Relaxed structures from a DFT study of the reaction H* + H* → H2(g) (recombinative desorption) at the two atoms of one dimer (Si-H and Si-H) on H-covered Si(001)-2×1, strained by +1.5% in its plane

They can include metastable forms and reference structures, such as a clean host or a free molecule. Learned potentials proposed many of the starting structures, and made any amorphous part.

A slab (H46Si112), relaxed in r2SCAN+rVV10 with the first 64 atoms held:
158
Lattice="15.6054 0 0 0 15.6054 0 0 0 27.5" pbc="T T F"
H 1.951 0.807 6
H 5.852 0.807 6
H 9.753 0.807 6
H 13.655 0.807 6
H 1.951 3.094 6
H 5.852 3.094 6
H 9.753 3.094 6
H 13.655 3.094 6
H 1.951 4.708 6
H 5.852 4.708 6
H 9.753 4.708 6
H 13.655 4.708 6
H 1.951 6.996 6
H 5.852 6.996 6
H 9.753 6.996 6
H 13.655 6.996 6
H 1.951 8.61 6
H 5.852 8.61 6
H 9.753 8.61 6
H 13.655 8.61 6
H 1.951 10.897 6
H 5.852 10.897 6
H 9.753 10.897 6
H 13.655 10.897 6
H 1.951 12.511 6
H 5.852 12.511 6
H 9.753 12.511 6
H 13.655 12.511 6
H 1.951 14.798 6
H 5.852 14.798 6
H 9.753 14.798 6
H 13.655 14.798 6
Si 1.951 1.951 6.955
Si 5.852 1.951 6.955
Si 9.753 1.951 6.955
Si 13.655 1.951 6.955
Si 1.951 5.852 6.955
Si 5.852 5.852 6.955
Si 9.753 5.852 6.955
Si 13.655 5.852 6.955
Si 1.951 9.753 6.955
Si 5.852 9.753 6.955
Si 9.753 9.753 6.955
Si 13.655 9.753 6.955
Si 1.951 13.655 6.955
Si 5.852 13.655 6.955
Si 9.753 13.655 6.955
Si 13.655 13.655 6.955
Si 0 1.951 8.3
Si 3.901 1.951 8.3
Si 7.803 1.951 8.3
Si 11.704 1.951 8.3
Si 0 5.852 8.3
Si 3.901 5.852 8.3
Si 7.803 5.852 8.3
Si 11.704 5.852 8.3
Si 0 9.753 8.3
Si 3.901 9.753 8.3
Si 7.803 9.753 8.3
Si 11.704 9.753 8.3
Si 0 13.655 8.3
Si 3.901 13.655 8.3
Si 7.803 13.655 8.3
Si 11.704 13.655 8.3
Si 3.936 0 9.643
Si 7.771 0 9.643
Si 11.738 0 9.642
Si 15.574 0 9.641
Si 3.931 3.901 9.642
Si 7.763 3.898 9.635
Si 11.737 3.901 9.64
Si 15.568 3.902 9.644
Si 3.936 7.803 9.644
Si 7.781 7.803 9.649
Si 11.74 7.803 9.646
Si 15.571 7.803 9.644
Si 3.931 11.704 9.642
Si 7.764 11.707 9.635
Si 11.737 11.705 9.64
Si 15.569 11.703 9.644
Si 1.952 0 10.896
Si 9.755 0 10.896
Si 1.948 3.902 10.897
Si 9.746 3.888 10.879
Si 1.951 7.803 10.897
Si 9.763 7.803 10.916
Si 1.948 11.704 10.897
Si 9.746 11.717 10.879
Si 5.855 0 11.075
Si 13.658 0 11.07
Si 5.85 3.897 11.07
Si 13.651 3.905 11.08
Si 5.86 7.803 11.075
Si 13.656 7.803 11.082
Si 5.85 11.708 11.07
Si 13.651 11.7 11.08
Si 9.757 1.95 12.188
Si 1.952 1.951 12.193
Si 9.779 5.831 12.193
Si 1.95 5.852 12.194
Si 1.95 9.753 12.194
Si 9.78 9.774 12.193
Si 1.952 13.655 12.193
Si 9.757 13.655 12.187
Si 13.657 1.949 12.461
Si 5.855 1.951 12.467
Si 5.845 5.848 12.461
Si 13.648 5.854 12.479
Si 5.845 9.757 12.46
Si 13.648 9.751 12.479
Si 5.855 13.654 12.467
Si 13.657 13.656 12.461
Si 7.93 1.947 13.68
Si 11.589 1.949 13.675
Si 0.12 1.951 13.681
Si 3.783 1.95 13.682
Si 7.913 5.793 13.68
Si 0.12 5.853 13.684
Si 3.78 5.85 13.684
Si 11.581 5.879 13.711
Si 11.581 9.727 13.711
Si 0.12 9.752 13.684
Si 3.78 9.755 13.684
Si 7.913 9.812 13.68
Si 0.12 13.655 13.681
Si 3.783 13.655 13.682
Si 7.93 13.659 13.68
Si 11.589 13.656 13.675
Si 8.855 7.803 14.424
Si 0.744 0 14.878
Si 3.159 0 14.879
Si 8.555 0 14.877
Si 10.968 0 14.872
Si 0.743 3.901 14.88
Si 3.158 3.899 14.881
Si 8.582 3.874 14.897
Si 10.994 3.898 14.883
Si 0.746 7.803 14.882
Si 3.161 7.803 14.88
Si 0.743 11.704 14.88
Si 3.158 11.706 14.88
Si 8.582 11.731 14.897
Si 10.994 11.707 14.883
Si 11.061 7.803 15.016
H 0.231 0 16.281
H 3.673 0 16.281
H 8.039 0 16.278
H 11.484 0 16.273
H 0.23 3.899 16.282
H 3.673 3.901 16.282
H 8.049 3.89 16.292
H 11.496 3.876 16.29
H 0.235 7.802 16.285
H 3.68 7.803 16.281
H 0.23 11.706 16.282
H 3.674 11.705 16.282
H 8.05 11.714 16.291
H 11.496 11.73 16.29

A slab (H46Si112), relaxed in r2SCAN+rVV10 with the first 64 atoms held:
158
Lattice="15.6054 0 0 0 15.6054 0 0 0 27.5" pbc="T T F"
H 1.951 0.807 6
H 5.852 0.807 6
H 9.753 0.807 6
H 13.655 0.807 6
H 1.951 3.094 6
H 5.852 3.094 6
H 9.753 3.094 6
H 13.655 3.094 6
H 1.951 4.708 6
H 5.852 4.708 6
H 9.753 4.708 6
H 13.655 4.708 6
H 1.951 6.996 6
H 5.852 6.996 6
H 9.753 6.996 6
H 13.655 6.996 6
H 1.951 8.61 6
H 5.852 8.61 6
H 9.753 8.61 6
H 13.655 8.61 6
H 1.951 10.897 6
H 5.852 10.897 6
H 9.753 10.897 6
H 13.655 10.897 6
H 1.951 12.511 6
H 5.852 12.511 6
H 9.753 12.511 6
H 13.655 12.511 6
H 1.951 14.798 6
H 5.852 14.798 6
H 9.753 14.798 6
H 13.655 14.798 6
Si 1.951 1.951 6.955
Si 5.852 1.951 6.955
Si 9.753 1.951 6.955
Si 13.655 1.951 6.955
Si 1.951 5.852 6.955
Si 5.852 5.852 6.955
Si 9.753 5.852 6.955
Si 13.655 5.852 6.955
Si 1.951 9.753 6.955
Si 5.852 9.753 6.955
Si 9.753 9.753 6.955
Si 13.655 9.753 6.955
Si 1.951 13.655 6.955
Si 5.852 13.655 6.955
Si 9.753 13.655 6.955
Si 13.655 13.655 6.955
Si 0 1.951 8.3
Si 3.901 1.951 8.3
Si 7.803 1.951 8.3
Si 11.704 1.951 8.3
Si 0 5.852 8.3
Si 3.901 5.852 8.3
Si 7.803 5.852 8.3
Si 11.704 5.852 8.3
Si 0 9.753 8.3
Si 3.901 9.753 8.3
Si 7.803 9.753 8.3
Si 11.704 9.753 8.3
Si 0 13.655 8.3
Si 3.901 13.655 8.3
Si 7.803 13.655 8.3
Si 11.704 13.655 8.3
Si 3.932 0 9.641
Si 7.769 0 9.642
Si 11.735 0 9.643
Si 15.571 0 9.643
Si 3.938 3.902 9.644
Si 7.769 3.901 9.64
Si 11.743 3.898 9.635
Si 15.576 3.901 9.642
Si 3.936 7.803 9.644
Si 7.767 7.803 9.646
Si 11.725 7.803 9.649
Si 15.57 7.803 9.644
Si 3.938 11.703 9.644
Si 7.77 11.705 9.639
Si 11.743 11.707 9.635
Si 15.576 11.704 9.642
Si 1.949 0 10.896
Si 9.752 0 10.896
Si 1.953 3.902 10.897
Si 9.761 3.888 10.879
Si 1.95 7.803 10.897
Si 9.743 7.803 10.917
Si 1.953 11.704 10.897
Si 9.761 11.717 10.879
Si 5.849 0 11.07
Si 13.652 0 11.075
Si 5.856 3.906 11.08
Si 13.656 3.897 11.07
Si 5.851 7.803 11.082
Si 13.647 7.803 11.075
Si 5.856 11.7 11.08
Si 13.656 11.709 11.07
Si 1.95 1.951 12.193
Si 9.75 1.95 12.187
Si 9.727 5.831 12.193
Si 1.952 5.852 12.194
Si 1.952 9.754 12.194
Si 9.727 9.775 12.193
Si 1.95 13.655 12.193
Si 9.75 13.655 12.187
Si 5.85 1.95 12.461
Si 13.652 1.951 12.467
Si 13.661 5.848 12.461
Si 5.859 5.854 12.479
Si 5.859 9.751 12.478
Si 13.661 9.758 12.461
Si 5.85 13.656 12.461
Si 13.652 13.655 12.467
Si 7.918 1.949 13.675
Si 11.577 1.947 13.68
Si 0.118 1.951 13.682
Si 3.781 1.951 13.681
Si 11.593 5.793 13.68
Si 0.122 5.85 13.684
Si 3.782 5.853 13.684
Si 7.926 5.878 13.711
Si 7.926 9.727 13.711
Si 0.122 9.755 13.684
Si 3.782 9.753 13.684
Si 11.593 9.813 13.681
Si 0.118 13.655 13.682
Si 3.781 13.655 13.681
Si 7.918 13.656 13.675
Si 11.577 13.659 13.68
Si 10.653 7.803 14.424
Si 0.743 0 14.879
Si 3.158 0 14.878
Si 8.539 0 14.872
Si 10.952 0 14.877
Si 0.743 3.899 14.881
Si 3.159 3.901 14.88
Si 8.513 3.898 14.884
Si 10.925 3.874 14.898
Si 0.741 7.803 14.88
Si 3.156 7.803 14.882
Si 0.744 11.706 14.881
Si 3.159 11.704 14.88
Si 8.513 11.708 14.884
Si 10.925 11.732 14.897
Si 8.448 7.803 15.014
H 0.228 0 16.281
H 3.671 0.001 16.281
H 8.022 0 16.273
H 11.468 0.001 16.278
H 0.228 3.9 16.282
H 3.671 3.9 16.282
H 8.011 3.876 16.29
H 11.457 3.89 16.292
H 0.222 7.803 16.281
H 3.668 7.803 16.285
H 0.228 11.705 16.282
H 3.671 11.707 16.282
H 8.011 11.729 16.29
H 11.457 11.716 16.292
